Relaxed surfaces of NaCrO2 (R-3m)

Miller indices refer to the conventional cell with roughly a = 3.0 Å, c = 15.8 Å. A slab's termination, or an adsorbate's site, needn't be the most stable one. Unless it was free, the lattice is the bulk crystal's, which may come from another functional.

A (0001) slab (8 Cr, 8 Na and 16 O atoms), relaxed in r2SCAN:
32
Lattice="5.156 0 0 0 5.9219 0 0 0 25.4157" pbc="T T F"
Na 0.022 0.23 7.605
Na 2.6 4.211 7.605
O 4.296 4.487 8.987
O 1.718 5.876 8.987
O 4.294 1.508 9.061
O 1.716 2.933 9.061
Cr 3.421 0.029 10.054
Cr 0.861 1.475 10.054
Cr 3.438 2.966 10.054
Cr 0.843 4.413 10.054
O 2.572 1.495 11.121
O 5.15 2.947 11.121
O 2.561 4.454 11.107
O 5.139 5.909 11.107
Na 1.7 0.006 12.703
Na 4.29 1.475 12.713
Na 1.712 2.967 12.713
Na 4.278 4.436 12.703
O 0.851 1.493 14.308
O 3.429 2.948 14.308
O 0.841 4.456 14.294
O 3.419 5.908 14.294
Cr 5.13 0.005 15.362
Cr 2.569 1.452 15.362
Cr 5.147 2.99 15.362
Cr 2.552 4.436 15.362
O 4.272 1.526 16.428
O 1.694 2.915 16.428
O 4.274 4.469 16.354
O 1.696 5.894 16.354
Na 0.812 1.25 17.811
Na 3.39 3.191 17.811

A (0001) slab with Na4 beyond the crystal's formula (8 Cr, 12 Na and 16 O atoms), relaxed in r2SCAN:
36
Lattice="5.156 0 0 0 5.9219 0 0 0 25.4157" pbc="T T F"
Na 0.001 0.003 7.389
Na 2.579 1.477 7.389
Na 0.001 2.964 7.389
Na 2.579 4.438 7.389
O 4.297 1.496 8.999
O 1.719 2.946 8.999
O 4.297 4.457 8.999
O 1.719 5.907 8.999
Cr 3.432 0.019 10.06
Cr 0.854 1.462 10.06
Cr 3.432 2.98 10.06
Cr 0.854 4.423 10.06
O 2.567 1.495 11.115
O 5.145 2.946 11.115
O 2.567 4.456 11.115
O 5.145 5.907 11.115
Na 1.706 0.004 12.708
Na 4.284 1.476 12.708
Na 1.706 2.965 12.708
Na 4.284 4.437 12.708
O 0.845 1.495 14.301
O 3.423 2.946 14.301
O 0.845 4.456 14.301
O 3.423 5.907 14.301
Cr 5.136 0.019 15.356
Cr 2.558 1.462 15.356
Cr 5.136 2.98 15.356
Cr 2.558 4.423 15.356
O 4.271 1.496 16.416
O 1.693 2.946 16.416
O 4.271 4.457 16.416
O 1.693 5.907 16.416
Na 3.411 0.003 18.027
Na 0.833 1.477 18.027
Na 3.411 2.964 18.027
Na 0.833 4.438 18.027

A (0001) slab with CrNa9 beyond the crystal's formula (16 Cr, 24 Na and 30 O atoms), relaxed in r2SCAN:
70
Lattice="7.8519 0 0 1.0806 7.7772 0 0 0 25.4157" pbc="T T F"
Na 4.463 3.838 7.349
Na 6.776 5.844 7.313
Na 3.863 6.838 7.343
Na 0.009 0.022 7.429
Na 5.037 0.941 7.438
Na 2.224 1.952 7.427
Na 7.268 2.924 7.43
Na 1.692 4.86 7.445
O 3.347 0.632 8.987
O 0.566 1.632 9.002
O 5.582 2.586 8.985
O 2.811 3.572 8.987
O 7.818 4.538 8.988
O 2.214 6.483 8.993
O 7.266 7.45 8.988
Cr 1.673 0.318 10.062
Cr 6.731 1.313 10.062
Cr 3.903 2.262 10.054
Cr 1.121 3.268 10.07
Cr 6.125 4.23 10.064
Cr 3.403 5.216 10.057
Cr 8.377 6.146 10.057
Cr 5.584 7.119 10.069
O 5.047 1.002 11.113
O 2.224 1.948 11.113
O 7.282 2.919 11.111
O 4.465 3.89 11.109
O 1.617 4.869 11.134
O 6.674 5.829 11.101
O 3.91 6.83 11.117
O 8.916 7.775 11.113
Na 3.359 0.665 12.709
Na 0.545 1.632 12.715
Na 5.596 2.607 12.704
Na 2.78 3.584 12.696
Na 7.817 4.536 12.72
Na 5.001 5.513 12.712
Na 2.2 6.488 12.702
Na 7.238 7.455 12.707
O 1.681 0.344 14.304
O 6.686 1.289 14.3
O 3.923 2.291 14.315
O 1.128 3.25 14.283
O 6.132 4.23 14.307
O 3.315 5.201 14.306
O 8.373 6.172 14.303
O 5.549 7.118 14.303
Cr 5.012 1.001 15.348
Cr 1.624 4.852 15.347
Cr 7.844 0.025 15.355
Cr 2.22 1.974 15.36
Cr 7.194 2.904 15.36
Cr 4.472 3.889 15.353
Cr 6.694 5.858 15.363
Cr 3.866 6.807 15.354
O 3.331 0.67 16.428
O 0.531 1.637 16.423
O 2.779 3.581 16.428
O 7.786 4.548 16.429
O 5.015 5.534 16.431
O 2.179 6.488 16.415
O 7.25 7.488 16.429
Na 1.655 0.32 17.988
Na 1.053 3.26 17.972
Na 3.329 5.195 17.987
Na 8.373 6.168 17.99
Na 5.56 7.179 17.979
Na 6.734 1.282 18.074
Na 3.821 2.276 18.104
Na 6.134 4.282 18.068

A (0001) slab with Cr8Na4 beyond the crystal's formula (16 Cr, 12 Na and 16 O atoms), relaxed in r2SCAN:
44
Lattice="5.156 0 0 0 5.9219 0 0 0 30.7136" pbc="T T F"
Cr 5.076 0.076 7.308
Cr 2.498 1.405 7.308
Cr 5.076 3.037 7.308
Cr 2.498 4.366 7.308
Na 0.835 1.49 10.04
Na 3.413 2.951 10.04
Na 0.835 4.451 10.04
Na 3.413 5.912 10.04
O 2.552 1.493 11.651
O 5.13 2.948 11.651
O 2.552 4.454 11.651
O 5.13 5.909 11.651
Cr 1.687 0.017 12.707
Cr 4.265 1.463 12.707
Cr 1.687 2.978 12.707
Cr 4.265 4.424 12.707
O 0.823 1.494 13.762
O 3.401 2.947 13.762
O 0.823 4.455 13.762
O 3.401 5.908 13.762
Na 5.118 0.007 15.357
Na 2.54 1.474 15.357
Na 5.118 2.968 15.357
Na 2.54 4.435 15.357
O 4.258 1.494 16.951
O 1.68 2.947 16.951
O 4.258 4.455 16.951
O 1.68 5.908 16.951
Cr 3.393 0.017 18.006
Cr 0.815 1.463 18.006
Cr 3.393 2.978 18.006
Cr 0.815 4.424 18.006
O 2.529 1.493 19.063
O 5.107 2.948 19.063
O 2.529 4.454 19.063
O 5.107 5.909 19.063
Na 4.245 1.49 20.674
Na 1.667 2.951 20.674
Na 4.245 4.451 20.674
Na 1.667 5.912 20.674
Cr 0.004 0.076 23.406
Cr 2.582 1.405 23.406
Cr 0.004 3.037 23.406
Cr 2.582 4.366 23.406

A (0001) slab with Cr4O8 beyond the crystal's formula (12 Cr, 8 Na and 24 O atoms), relaxed in r2SCAN:
44
Lattice="5.156 0 0 0 5.9219 0 0 0 27.5258" pbc="T T F"
O 2.564 1.518 7.578
O 5.141 2.923 7.578
O 2.563 4.479 7.578
O 5.141 5.884 7.578
Cr 4.256 1.504 8.421
Cr 1.678 2.938 8.421
Cr 4.256 4.465 8.421
Cr 1.678 5.898 8.421
O 3.404 0.018 9.525
O 0.826 1.463 9.525
O 3.404 2.979 9.525
O 0.826 4.423 9.525
Na 2.543 1.481 11.113
Na 5.121 2.96 11.113
Na 2.543 4.442 11.112
Na 5.121 5.921 11.112
O 4.258 1.494 12.708
O 1.68 2.948 12.708
O 4.258 4.455 12.708
O 1.68 5.909 12.708
Cr 3.393 0.018 13.763
Cr 0.815 1.462 13.763
Cr 3.393 2.979 13.763
Cr 0.815 4.423 13.763
O 2.529 1.494 14.818
O 5.107 2.948 14.818
O 2.529 4.455 14.818
O 5.107 5.909 14.818
Na 4.244 1.481 16.413
Na 1.666 2.96 16.413
Na 4.244 4.442 16.413
Na 1.666 5.921 16.413
O 3.382 0.018 18.001
O 0.804 1.463 18.001
O 3.382 2.979 18.001
O 0.804 4.423 18.001
Cr 2.531 1.504 19.105
Cr 5.109 2.938 19.105
Cr 2.531 4.465 19.105
Cr 5.109 5.898 19.105
O 4.223 1.518 19.948
O 1.645 2.923 19.948
O 4.223 4.479 19.948
O 1.645 5.884 19.948
